Relaxed point defects in Mg3Zn7Li10N10 (C222)

Each is one defect in a periodic cell, named by the atoms that it adds and removes. Nearby atoms may have rearranged, and its site needn't be the most stable one. Unless it was free, the lattice is the bulk crystal's, which may come from another functional.

One N vacancy (Li40Mg12N39Zn28, charge +3), loosely relaxed in r2SCAN:
119
Lattice="0 9.7812 0 0 4.8906 -9.7752 -12.2251 2.4453 4.8876" pbc="T T T"
N -1.21 8.562 -8.558
N -1.205 13.457 -8.555
Zn -2.504 4.889 -7.335
Li -0.127 4.903 -7.325
Zn -4.904 7.339 -7.334
Li -2.483 7.337 -7.336
Zn -0.066 7.33 -7.335
Li -4.884 9.774 -7.34
Zn -2.451 9.785 -7.334
Li -0.014 9.78 -7.34
Zn -4.884 12.213 -7.324
Li -2.456 12.228 -7.335
Zn -0.026 12.213 -7.346
Li -4.911 14.684 -7.333
N -6.133 6.121 -6.098
N -1.242 6.109 -6.11
N -8.562 8.553 -6.144
N -3.691 8.567 -6.107
N -6.137 11.007 -6.109
N -1.204 11.001 -6.11
N -8.557 13.447 -6.059
N -3.692 13.45 -6.11
Li -9.756 7.339 -4.995
Li -7.43 9.791 -4.999
Mg -4.917 4.891 -4.893
Li -2.476 4.891 -4.891
Mg -0.034 4.902 -4.896
Li -4.847 7.33 -4.894
Zn -2.476 7.34 -4.893
Li -0.12 7.33 -4.91
Mg -7.329 7.358 -4.918
Zn -9.812 9.763 -4.934
Mg -4.904 9.795 -4.903
Li -2.458 9.782 -4.888
Mg -0.01 9.787 -4.887
Mg -12.221 12.223 -4.888
Li -9.769 12.214 -4.858
Mg -7.302 12.235 -4.856
Li -4.813 12.233 -4.894
Zn -2.423 12.227 -4.891
Li -0.015 12.227 -4.882
Zn -9.815 14.657 -4.85
Li -7.405 14.678 -4.85
N -1.207 3.677 -3.677
N -3.681 6.109 -3.676
N -10.99 8.547 -3.656
N -6.126 8.564 -3.662
N -1.203 8.558 -3.68
N -3.667 10.996 -3.674
N -6.123 13.459 -3.654
N -8.552 6.153 -3.64
N -8.55 10.974 -3.648
N -10.994 13.433 -3.649
Zn -9.992 7.131 -2.642
Zn -7.112 9.974 -2.649
Li -4.875 4.888 -2.46
Li -7.224 7.258 -2.521
Li -2.419 7.331 -2.451
Li -9.862 9.825 -2.515
Zn -4.865 12.237 -2.463
Li -2.442 2.443 -2.447
Zn -0.008 2.449 -2.447
Zn -7.317 4.884 -2.429
Zn -2.441 4.886 -2.449
Li -0.008 4.883 -2.445
Zn -4.82 7.338 -2.443
Zn -0.002 7.352 -2.438
Li -4.763 9.765 -2.438
Zn -2.392 9.78 -2.447
Zn -9.781 12.214 -2.435
Li -7.346 12.308 -2.418
Li -9.762 14.581 -2.408
N -1.193 1.221 -1.217
N -3.677 3.665 -1.221
N -10.987 6.145 -1.215
N -6.116 6.131 -1.231
N -1.189 6.103 -1.231
N -3.639 8.562 -1.217
N -10.991 10.98 -1.213
N -6.138 10.966 -1.218
N -8.557 13.438 -1.214
Li -4.817 2.442 0.006
Zn -2.426 2.439 -0.003
Li -0.015 2.449 -0.008
Li -7.424 4.812 -0.018
Zn -9.811 4.889 0.001
Mg -4.899 4.879 -0.005
Li -2.45 4.882 -0.001
Li -4.71 7.337 -0.017
Zn -2.374 7.329 -0.004
Mg -4.877 9.77 -0.008
Li -2.437 9.78 0
Mg -0.001 9.771 -0.009
Mg -7.318 12.212 -0.008
Li -9.763 12.309 -0.029
Li -9.853 7.262 0.105
Li -7.318 9.836 0.109
Mg -7.104 7.142 0.204
Zn -10.005 9.976 0.217
N -3.685 1.219 1.206
N -6.131 3.662 1.191
N -8.569 6.143 1.193
N -3.67 6.109 1.203
N -10.983 8.546 1.206
N -6.136 8.585 1.212
N -8.564 10.977 1.196
N -11 13.45 1.197
Li -7.338 2.448 2.432
Li -9.785 4.895 2.424
Zn -7.312 4.884 2.408
Li -12.213 12.236 2.441
Zn -9.798 12.239 2.409
Zn -9.783 7.337 2.501
Li -7.357 7.358 2.538
Zn -7.33 9.784 2.508
Li -9.755 9.767 2.556
N -10.995 6.116 3.675
N -10.986 11.006 3.671
Li -12.214 9.773 4.883

One N vacancy (Li90Mg27N89Zn63, charge +1), relaxed in r2SCAN:
269
Lattice="12.2251 7.3359 0 12.2251 -7.3359 0 0 0 -14.6628" pbc="T T T"
Mg 7.315 -2.445 -14.659
Mg 12.23 -2.428 -14.658
Mg 4.931 0.006 -14.657
Li 7.419 -0.001 -14.661
N 15.884 -3.675 -13.457
N 18.329 -1.227 -13.454
N 6.124 1.224 -13.45
N 8.562 3.667 -13.452
N 11.019 -3.671 -13.446
N 3.663 -1.208 -13.447
N 8.564 -1.234 -13.447
N 13.44 -1.226 -13.445
N 11.016 1.229 -13.447
N 15.889 1.227 -13.449
N 20.767 1.217 -13.45
N 13.438 3.656 -13.446
N 18.328 3.672 -13.449
N 11.017 6.129 -13.444
Li 9.75 -4.892 -12.222
Zn 12.185 -4.858 -12.192
Li 14.72 -4.847 -12.171
Zn 4.901 -2.453 -12.206
Li 7.336 -2.447 -12.219
Zn 9.774 -2.438 -12.207
Li 12.226 -2.424 -12.219
Zn 14.668 -2.426 -12.223
Li 17.114 -2.446 -12.218
Zn 19.553 -2.445 -12.225
Zn 2.485 -0.045 -12.185
Li 4.918 -0.001 -12.22
Zn 7.345 -0.002 -12.215
Li 9.784 0.003 -12.219
Zn 12.225 0.007 -12.217
Li 14.671 0.003 -12.219
Zn 17.112 -0.002 -12.221
Li 19.541 -0.001 -12.22
Zn 21.969 0 -12.225
Zn 4.921 2.442 -12.225
Li 7.349 2.446 -12.22
Zn 9.784 2.444 -12.22
Li 12.226 2.436 -12.219
Zn 14.67 2.434 -12.216
Li 17.106 2.441 -12.219
Zn 19.539 2.445 -12.214
Li 9.775 4.888 -12.216
Zn 12.224 4.861 -12.224
Li 14.671 4.864 -12.221
Li 12.156 7.269 -12.15
N 11.019 -6.12 -11.006
N 8.555 -3.664 -10.991
N 13.431 -3.674 -11.004
N 6.115 -1.224 -10.989
N 11.013 -1.23 -10.993
N 15.889 -1.235 -10.993
N 20.777 -1.215 -10.995
N 3.662 1.208 -11.002
N 8.56 1.229 -10.991
N 13.439 1.228 -10.992
N 18.33 1.221 -10.99
N 6.111 3.665 -10.994
N 11.014 3.663 -10.995
N 15.891 3.663 -10.989
N 13.441 6.13 -11.004
Mg 12.23 -7.331 -9.76
Zn 9.792 -4.884 -9.768
Li 12.224 -4.892 -9.757
Zn 14.646 -4.892 -9.752
Li 4.825 -2.45 -9.769
Mg 7.316 -2.447 -9.774
Li 9.769 -2.443 -9.77
Mg 12.22 -2.448 -9.777
Li 14.681 -2.445 -9.774
Mg 17.133 -2.449 -9.779
Li 19.627 -2.445 -9.777
Li 2.455 0.001 -9.755
Mg 4.911 -0.006 -9.776
Li 7.407 0.001 -9.774
Zn 9.803 0.002 -9.771
Li 12.226 0 -9.774
Zn 14.645 -0.001 -9.773
Li 17.043 -0.002 -9.776
Mg 19.538 0 -9.778
Li 21.993 -0.005 -9.775
Li 4.824 2.445 -9.777
Mg 7.316 2.444 -9.778
Li 9.772 2.444 -9.774
Mg 12.226 2.446 -9.776
Li 14.678 2.441 -9.773
Mg 17.132 2.443 -9.774
Li 19.622 2.444 -9.774
Zn 9.799 4.89 -9.773
Li 12.222 4.889 -9.774
Zn 14.658 4.884 -9.767
N 13.44 -6.119 -8.556
N 11.011 -3.664 -8.561
N 15.891 -3.667 -8.568
N 3.668 -1.216 -8.563
N 8.555 -1.229 -8.562
N 13.437 -1.235 -8.563
N 18.335 -1.225 -8.568
N 6.109 1.221 -8.569
N 11.013 1.23 -8.56
N 15.892 1.227 -8.563
N 20.784 1.216 -8.569
N 8.555 3.662 -8.566
N 13.439 3.667 -8.564
N 18.336 3.667 -8.564
N 11.013 6.123 -8.563
Li 9.776 -4.891 -7.33
Zn 12.223 -4.891 -7.326
Li 14.673 -4.891 -7.326
Zn 4.895 -2.447 -7.327
Li 7.334 -2.447 -7.33
Zn 9.777 -2.444 -7.328
Li 12.225 -2.446 -7.331
Zn 14.669 -2.444 -7.332
Li 17.114 -2.447 -7.333
Zn 19.554 -2.445 -7.334
Li -0.001 0 -7.325
Zn 2.447 -0.003 -7.325
Li 4.891 -0.001 -7.331
Zn 7.33 -0.002 -7.33
Li 9.777 0 -7.33
Zn 12.223 0 -7.331
Li 14.672 -0.002 -7.332
Zn 17.119 -0.002 -7.333
Li 19.559 -0.001 -7.333
Zn 22.003 0 -7.331
Zn 4.895 2.442 -7.333
Li 7.335 2.445 -7.333
Zn 9.778 2.444 -7.331
Li 12.225 2.446 -7.332
Zn 14.671 2.443 -7.331
Li 17.114 2.444 -7.331
Zn 19.554 2.444 -7.33
Li 9.776 4.89 -7.332
Zn 12.225 4.892 -7.33
Li 14.672 4.889 -7.329
N 11.011 -6.121 -6.105
N 8.555 -3.664 -6.101
N 13.439 -3.664 -6.106
N 6.111 -1.222 -6.098
N 11.012 -1.231 -6.104
N 15.893 -1.231 -6.103
N 20.781 -1.216 -6.103
N 3.669 1.216 -6.102
N 8.554 1.228 -6.101
N 13.439 1.228 -6.105
N 18.338 1.222 -6.101
N 6.11 3.666 -6.102
N 11.012 3.663 -6.105
N 15.893 3.663 -6.101
N 13.438 6.121 -6.105
Zn 9.799 -4.892 -4.89
Li 12.225 -4.891 -4.898
Zn 14.651 -4.891 -4.898
Li 4.821 -2.445 -4.886
Mg 7.315 -2.446 -4.886
Li 9.77 -2.446 -4.887
Mg 12.226 -2.447 -4.887
Li 14.679 -2.446 -4.892
Mg 17.135 -2.446 -4.891
Li 19.628 -2.446 -4.89
Li 2.455 -0.001 -4.897
Mg 4.909 0.001 -4.886
Li 7.404 -0.001 -4.886
Zn 9.802 0 -4.888
Li 12.225 0 -4.887
Zn 14.649 -0.001 -4.89
Li 17.046 0 -4.89
Mg 19.541 0 -4.889
Li 21.995 0 -4.889
Li 4.823 2.445 -4.891
Mg 7.315 2.445 -4.888
Li 9.771 2.445 -4.889
Mg 12.225 2.446 -4.888
Li 14.68 2.445 -4.888
Mg 17.134 2.446 -4.887
Li 19.627 2.445 -4.886
Zn 9.799 4.89 -4.891
Li 12.225 4.891 -4.889
Zn 14.648 4.889 -4.89
Mg 12.223 7.335 -4.891
N 13.439 -6.12 -3.675
N 6.11 -3.667 -3.671
N 11.012 -3.665 -3.669
N 15.894 -3.664 -3.673
N 3.667 -1.213 -3.671
N 8.556 -1.23 -3.67
N 13.44 -1.235 -3.666
N 18.337 -1.223 -3.675
N 6.109 1.223 -3.669
N 11.013 1.228 -3.67
N 15.892 1.229 -3.674
N 20.782 1.216 -3.669
N 8.555 3.662 -3.673
N 13.438 3.666 -3.667
N 11.012 6.122 -3.668
Zn 12.224 -4.895 -2.473
Li 14.673 -4.891 -2.463
Zn 14.679 -2.438 -2.453
Li -0.001 0.001 -2.46
Zn 2.442 0.001 -2.472
Zn 21.996 -0.007 -2.45
Zn 4.903 2.454 -2.452
Li 9.772 -4.887 -2.445
Zn 4.895 -2.444 -2.443
Li 7.335 -2.446 -2.443
Zn 9.778 -2.444 -2.444
Li 12.222 -2.445 -2.445
Li 17.118 -2.442 -2.447
Zn 19.555 -2.445 -2.449
Li 4.892 -0.003 -2.444
Zn 7.333 0.001 -2.442
Li 9.78 0 -2.444
Zn 12.226 0.001 -2.445
Li 14.672 0.002 -2.445
Zn 17.118 0.002 -2.447
Li 19.555 0.001 -2.444
Li 7.34 2.444 -2.444
Zn 9.78 2.442 -2.447
Li 12.226 2.444 -2.445
Zn 14.668 2.443 -2.446
Li 17.111 2.446 -2.444
Zn 19.55 2.443 -2.443
Li 9.774 4.888 -2.446
Zn 12.218 4.886 -2.45
Li 14.675 4.889 -2.446
N 11.015 -6.116 -1.208
N 8.553 -3.664 -1.207
N 13.439 -3.671 -1.207
N 6.113 -1.221 -1.206
N 11.015 -1.232 -1.213
N 15.892 -1.231 -1.214
N 20.779 -1.215 -1.211
N 3.66 1.219 -1.201
N 8.562 1.228 -1.211
N 13.438 1.229 -1.216
N 18.33 1.223 -1.209
N 6.113 3.666 -1.211
N 11.014 3.665 -1.215
N 15.89 3.664 -1.209
N 13.442 6.128 -1.207
Li 12.156 -4.818 -0.072
Li 2.526 -0.068 -0.068
Zn 9.768 -4.896 0
Zn 14.673 -4.864 -0.03
Li 4.821 -2.445 -0.001
Li 9.77 -2.444 -0.003
Li 14.68 -2.428 -0.001
Mg 17.132 -2.448 -0.007
Li 19.626 -2.445 -0.001
Zn 9.81 0.001 0
Li 12.228 0.007 0
Zn 14.648 0.004 -0.003
Li 17.04 0 -0.001
Mg 19.529 -0.002 -0.002
Li 21.975 0 0.001
Li 4.843 2.444 0
Mg 7.325 2.447 -0.002
Li 9.777 2.444 0
Mg 12.225 2.443 -0.002
Li 14.677 2.435 0
Mg 17.126 2.446 0.001
Li 19.608 2.445 0.001
Zn 9.796 4.887 -0.008
Li 12.225 4.875 0.001
Zn 14.643 4.861 -0.002
Mg 12.191 7.306 -0.033

One N vacancy (Li90Mg27N89Zn63, charge +2, atomic moments summing to 0.5 μB), relaxed in r2SCAN:
269
Lattice="12.2251 7.3359 0 12.2251 -7.3359 0 0 0 -14.6628" pbc="T T T"
Mg 12.228 -2.43 -14.658
Mg 4.934 0.005 -14.658
Li 12.228 4.843 -14.66
N 11.021 -3.68 -13.45
N 15.877 -3.685 -13.466
N 3.657 -1.202 -13.453
N 18.324 -1.232 -13.452
N 6.133 1.226 -13.454
N 15.888 1.225 -13.453
N 20.753 1.214 -13.454
N 8.564 3.67 -13.454
N 13.434 3.651 -13.451
N 18.322 3.674 -13.451
N 8.564 -1.238 -13.449
N 13.44 -1.223 -13.447
N 11.012 1.228 -13.449
N 11.015 6.132 -13.438
Li 9.692 -4.901 -12.229
Li 14.715 -4.857 -12.181
Zn 4.903 -2.457 -12.202
Li 7.333 -2.447 -12.218
Zn 9.768 -2.435 -12.203
Li 12.229 -2.378 -12.228
Zn 14.667 -2.428 -12.227
Li 17.115 -2.447 -12.222
Zn 19.552 -2.445 -12.227
Li 4.967 0.005 -12.229
Zn 7.366 -0.002 -12.215
Li 9.791 0.004 -12.22
Zn 12.225 0.022 -12.219
Li 14.669 -0.001 -12.22
Zn 17.108 -0.007 -12.224
Li 19.53 -0.002 -12.22
Zn 21.957 -0.002 -12.227
Zn 4.927 2.439 -12.227
Li 7.356 2.447 -12.221
Zn 9.784 2.445 -12.222
Li 12.224 2.436 -12.222
Zn 14.666 2.417 -12.218
Li 17.094 2.437 -12.22
Zn 19.512 2.447 -12.215
Li 14.661 4.814 -12.231
Li 9.77 4.888 -12.216
Zn 12.219 4.858 -12.227
Li 12.152 7.271 -12.162
Zn 12.065 -4.757 -12.086
Zn 2.586 -0.159 -12.083
N 11.02 -6.124 -11.012
N 8.55 -3.666 -10.993
N 13.426 -3.683 -11.012
N 6.112 -1.221 -10.995
N 11.014 -1.233 -10.999
N 15.885 -1.245 -11
N 20.774 -1.214 -10.996
N 3.656 1.203 -11.009
N 8.561 1.229 -10.992
N 13.436 1.228 -10.993
N 18.322 1.22 -10.992
N 6.104 3.659 -10.999
N 11.014 3.666 -10.999
N 15.887 3.663 -10.993
N 13.435 6.135 -11.012
Mg 12.228 -7.33 -9.759
Zn 9.783 -4.881 -9.763
Zn 14.645 -4.895 -9.751
Li 4.828 -2.454 -9.761
Mg 7.312 -2.445 -9.773
Li 9.766 -2.439 -9.764
Mg 12.217 -2.443 -9.771
Li 14.68 -2.444 -9.775
Mg 17.134 -2.448 -9.778
Li 19.623 -2.445 -9.779
Mg 4.916 -0.01 -9.769
Li 7.405 0 -9.771
Zn 9.803 0.001 -9.771
Li 12.223 -0.001 -9.773
Zn 14.643 -0.004 -9.773
Li 17.041 -0.007 -9.778
Mg 19.531 -0.001 -9.778
Li 21.988 -0.006 -9.774
Li 4.826 2.441 -9.777
Mg 7.316 2.445 -9.778
Li 9.77 2.444 -9.776
Mg 12.221 2.444 -9.775
Li 14.675 2.436 -9.774
Mg 17.126 2.441 -9.773
Li 19.613 2.445 -9.773
Zn 9.795 4.888 -9.773
Li 12.219 4.888 -9.774
Zn 14.658 4.878 -9.762
Li 12.225 -4.901 -9.707
Li 2.446 0.005 -9.705
N 13.439 -6.121 -8.551
N 11.01 -3.67 -8.562
N 15.886 -3.672 -8.579
N 3.664 -1.216 -8.565
N 8.554 -1.23 -8.564
N 13.438 -1.237 -8.567
N 18.333 -1.227 -8.571
N 6.108 1.223 -8.573
N 11.01 1.227 -8.562
N 15.888 1.223 -8.568
N 20.781 1.216 -8.574
N 8.554 3.663 -8.571
N 13.437 3.666 -8.568
N 18.333 3.666 -8.566
N 11.011 6.123 -8.57
Li 9.771 -4.892 -7.328
Zn 12.219 -4.892 -7.311
Li 14.673 -4.892 -7.331
Zn 4.894 -2.447 -7.325
Li 7.333 -2.447 -7.331
Zn 9.776 -2.444 -7.327
Li 12.222 -2.445 -7.333
Zn 14.67 -2.444 -7.338
Li 17.113 -2.449 -7.338
Zn 19.552 -2.446 -7.339
Zn 2.447 -0.008 -7.31
Li 4.892 -0.002 -7.332
Zn 7.329 -0.003 -7.331
Li 9.774 -0.001 -7.331
Zn 12.221 -0.001 -7.332
Li 14.672 -0.002 -7.334
Zn 17.118 -0.004 -7.336
Li 19.556 -0.002 -7.334
Zn 21.999 -0.002 -7.336
Zn 4.897 2.442 -7.339
Li 7.335 2.445 -7.334
Zn 9.776 2.443 -7.334
Li 12.222 2.444 -7.334
Zn 14.672 2.44 -7.332
Li 17.112 2.442 -7.332
Zn 19.551 2.445 -7.33
Li 9.773 4.889 -7.336
Zn 12.221 4.89 -7.336
Li 14.671 4.885 -7.328
Li 12.221 7.333 -7.33
N 11.005 -6.121 -6.108
N 8.554 -3.664 -6.101
N 13.436 -3.662 -6.108
N 6.109 -1.223 -6.1
N 11.01 -1.232 -6.106
N 15.891 -1.234 -6.107
N 20.779 -1.216 -6.106
N 3.67 1.214 -6.105
N 8.552 1.227 -6.103
N 13.437 1.228 -6.108
N 18.335 1.222 -6.104
N 6.107 3.665 -6.107
N 11.01 3.664 -6.109
N 15.891 3.663 -6.101
N 13.436 6.117 -6.108
Zn 9.794 -4.892 -4.891
Li 12.22 -4.892 -4.9
Zn 14.65 -4.892 -4.92
Li 4.821 -2.445 -4.886
Mg 7.311 -2.447 -4.889
Li 9.769 -2.446 -4.887
Mg 12.221 -2.446 -4.89
Li 14.678 -2.446 -4.9
Mg 17.133 -2.446 -4.895
Li 19.625 -2.447 -4.897
Li 2.453 -0.005 -4.899
Mg 4.911 -0.001 -4.89
Li 7.403 -0.004 -4.89
Zn 9.8 -0.002 -4.891
Li 12.222 -0.001 -4.891
Zn 14.648 -0.002 -4.896
Li 17.046 0 -4.895
Mg 19.536 -0.002 -4.892
Li 21.992 0 -4.896
Li 4.823 2.446 -4.9
Mg 7.313 2.445 -4.892
Li 9.769 2.444 -4.893
Mg 12.221 2.444 -4.891
Li 14.679 2.442 -4.892
Mg 17.133 2.445 -4.89
Li 19.623 2.445 -4.889
Zn 9.797 4.89 -4.898
Li 12.222 4.888 -4.896
Zn 14.647 4.886 -4.893
Mg 12.219 7.332 -4.907
N 13.435 -6.123 -3.684
N 11.012 -3.667 -3.667
N 15.891 -3.667 -3.676
N 3.666 -1.211 -3.67
N 8.552 -1.233 -3.672
N 13.438 -1.238 -3.669
N 18.334 -1.225 -3.676
N 6.107 1.223 -3.67
N 11.011 1.227 -3.671
N 15.891 1.228 -3.676
N 20.778 1.214 -3.671
N 8.554 3.662 -3.676
N 13.436 3.665 -3.669
N 18.333 3.669 -3.672
N 11.012 6.124 -3.67
Li 12.228 -7.331 -2.494
Li 9.766 -4.888 -2.451
Zn 12.218 -4.897 -2.478
Li 14.664 -4.9 -2.521
Zn 14.682 -2.433 -2.464
Li 17.122 -2.437 -2.454
Zn 19.554 -2.446 -2.454
Zn 2.441 -0.004 -2.478
Li 14.67 0.004 -2.452
Zn 17.114 0.005 -2.452
Zn 21.99 -0.01 -2.458
Zn 9.781 2.44 -2.452
Zn 14.67 2.444 -2.452
Zn 4.91 2.458 -2.463
Li 9.771 4.884 -2.454
Zn 12.215 4.883 -2.458
Li 14.675 4.886 -2.452
Zn 4.896 -2.445 -2.445
Li 7.333 -2.447 -2.443
Zn 9.775 -2.443 -2.447
Li 12.22 -2.443 -2.448
Li 4.896 -0.002 -2.447
Zn 7.334 -0.003 -2.444
Li 9.778 -0.004 -2.448
Zn 12.223 -0.003 -2.449
Li 19.549 0.001 -2.449
Li 7.344 2.443 -2.448
Li 12.226 2.44 -2.449
Li 17.109 2.448 -2.447
Zn 19.546 2.443 -2.446
N 11.015 -6.11 -1.208
N 8.552 -3.666 -1.207
N 13.432 -3.679 -1.205
N 6.107 -1.22 -1.207
N 11.015 -1.239 -1.214
N 15.886 -1.234 -1.215
N 20.776 -1.213 -1.212
N 3.655 1.214 -1.198
N 8.565 1.224 -1.215
N 13.437 1.228 -1.222
N 18.324 1.225 -1.214
N 6.112 3.659 -1.21
N 11.016 3.666 -1.215
N 15.886 3.668 -1.209
N 13.446 6.133 -1.207
Zn 14.778 -4.762 -0.154
Li 12.156 -4.834 -0.07
Li 2.514 -0.066 -0.067
Mg 12.118 7.237 -0.102
Zn 9.758 -4.897 -0.006
Li 4.823 -2.445 -0.002
Mg 7.311 -2.445 -0.001
Li 9.766 -2.445 -0.004
Li 14.669 -2.379 0.001
Mg 17.135 -2.444 -0.013
Li 19.621 -2.446 -0.007
Li 7.421 -0.002 -0.003
Zn 9.811 -0.004 -0.006
Li 12.227 0.002 -0.004
Zn 14.645 0.02 -0.01
Li 17.035 -0.001 -0.007
Mg 19.508 -0.005 -0.007
Li 21.936 0.005 0.001
Li 4.895 2.434 0.001
Mg 7.346 2.447 -0.007
Li 9.782 2.441 -0.005
Mg 12.223 2.429 -0.007
Li 14.674 2.435 -0.005
Mg 17.123 2.445 -0.004
Li 19.597 2.444 -0.004
Zn 9.792 4.886 -0.013
Zn 14.641 4.859 -0.009

One N vacancy (Li40Mg12N39Zn28, charge +3), relaxed in HSE06:
119
Lattice="0 9.7812 0 0 4.8906 -9.7752 -12.2251 2.4453 4.8876" pbc="T T T"
N -1.191 8.526 -8.568
N -1.201 13.478 -8.539
Li -2.573 7.32 -7.355
Zn -2.516 4.893 -7.33
Zn -4.947 7.337 -7.331
Li -4.894 9.777 -7.332
Zn -2.465 9.795 -7.319
Zn -4.895 12.224 -7.328
Li -2.458 12.227 -7.324
Zn -0.003 12.219 -7.338
Li -4.928 14.669 -7.332
Li -0.125 4.796 -7.241
Zn -0.234 7.53 -7.127
N -6.129 6.115 -6.099
N -1.191 6.097 -6.124
N -8.581 8.548 -6.089
N -3.655 8.557 -6.111
N -6.108 10.996 -6.096
N -1.199 11.002 -6.127
N -8.565 13.448 -6.083
N -3.668 13.455 -6.101
Zn -9.581 9.981 -5.12
Li -9.678 7.242 -5.009
Mg -4.903 4.897 -4.888
Li -2.451 4.886 -4.879
Mg -7.281 7.35 -4.881
Li -4.814 7.338 -4.889
Zn -2.43 7.353 -4.88
Li -7.271 9.77 -4.865
Mg -4.859 9.787 -4.891
Li -2.431 9.795 -4.882
Mg -12.215 12.215 -4.883
Mg -7.301 12.233 -4.894
Li -4.825 12.232 -4.884
Zn -2.425 12.232 -4.889
Li -0.005 12.226 -4.916
Li -9.774 12.309 -4.854
Zn -9.795 14.666 -4.892
Li -7.384 14.675 -4.889
Li -12.213 14.59 -4.849
N -1.197 3.678 -3.677
N -8.578 6.149 -3.684
N -3.64 6.111 -3.68
N -6.079 8.563 -3.675
N -1.185 8.567 -3.668
N -8.576 10.973 -3.684
N -3.643 11.004 -3.67
N -11.006 13.44 -3.675
N -6.118 13.454 -3.673
Zn -0.006 2.441 -2.509
Li -2.456 2.456 -2.453
Li -7.207 7.346 -2.457
Zn -2.446 9.774 -2.452
Zn -9.777 12.219 -2.455
Li -12.215 12.305 -2.479
Li -9.786 14.579 -2.489
Zn -7.3 4.877 -2.431
Li -4.879 4.89 -2.443
Zn -2.443 4.89 -2.442
Li -0.004 4.888 -2.432
Zn -4.836 7.336 -2.442
Li -2.424 7.331 -2.443
Zn -0.002 7.33 -2.405
Li -9.678 9.843 -2.355
Zn -7.271 9.77 -2.445
Li -4.863 9.787 -2.447
Li -7.323 12.224 -2.443
Zn -4.89 12.228 -2.446
Zn -9.554 7.117 -2.235
N -11.012 6.15 -1.251
N -11.009 10.968 -1.253
N -1.197 1.24 -1.216
N -3.665 3.672 -1.212
N -6.105 6.117 -1.222
N -1.194 6.104 -1.197
N -8.576 8.548 -1.23
N -3.653 8.571 -1.204
N -6.128 11.002 -1.224
N -8.567 13.435 -1.24
Mg -0.205 9.592 -0.201
Li -0.116 2.518 -0.126
Li -4.864 2.443 -0.001
Zn -2.489 2.44 -0.006
Zn -9.781 4.886 -0.044
Li -7.385 4.881 0.007
Mg -4.906 4.891 0
Li -2.455 4.89 -0.002
Mg -12.211 7.347 0.03
Mg -7.307 7.323 0.004
Li -4.833 7.336 0.005
Zn -2.44 7.324 -0.006
Zn -9.806 9.775 0.046
Li -7.408 9.78 0.008
Mg -4.948 9.775 -0.004
Li -2.558 9.796 0.022
Mg -12.222 12.227 -0.039
Li -9.764 12.227 -0.027
Mg -7.325 12.225 -0.006
Li -9.776 7.355 0.109
Li -12.208 9.767 0.112
N -3.702 1.216 1.209
N -6.135 3.674 1.215
N -8.571 6.117 1.211
N -3.655 6.108 1.213
N -6.132 8.555 1.217
N -8.572 11.008 1.205
N -11.005 13.445 1.168
N -11.004 8.554 1.258
Li -9.797 4.873 2.325
Li -12.203 12.248 2.341
Li -7.355 2.441 2.44
Zn -7.316 4.911 2.434
Li -7.324 7.345 2.441
Zn -7.334 9.781 2.447
Zn -9.784 12.231 2.382
Zn -9.759 7.342 2.477
Li -9.767 9.781 2.458
N -11.015 6.082 3.686
N -10.988 11.04 3.686
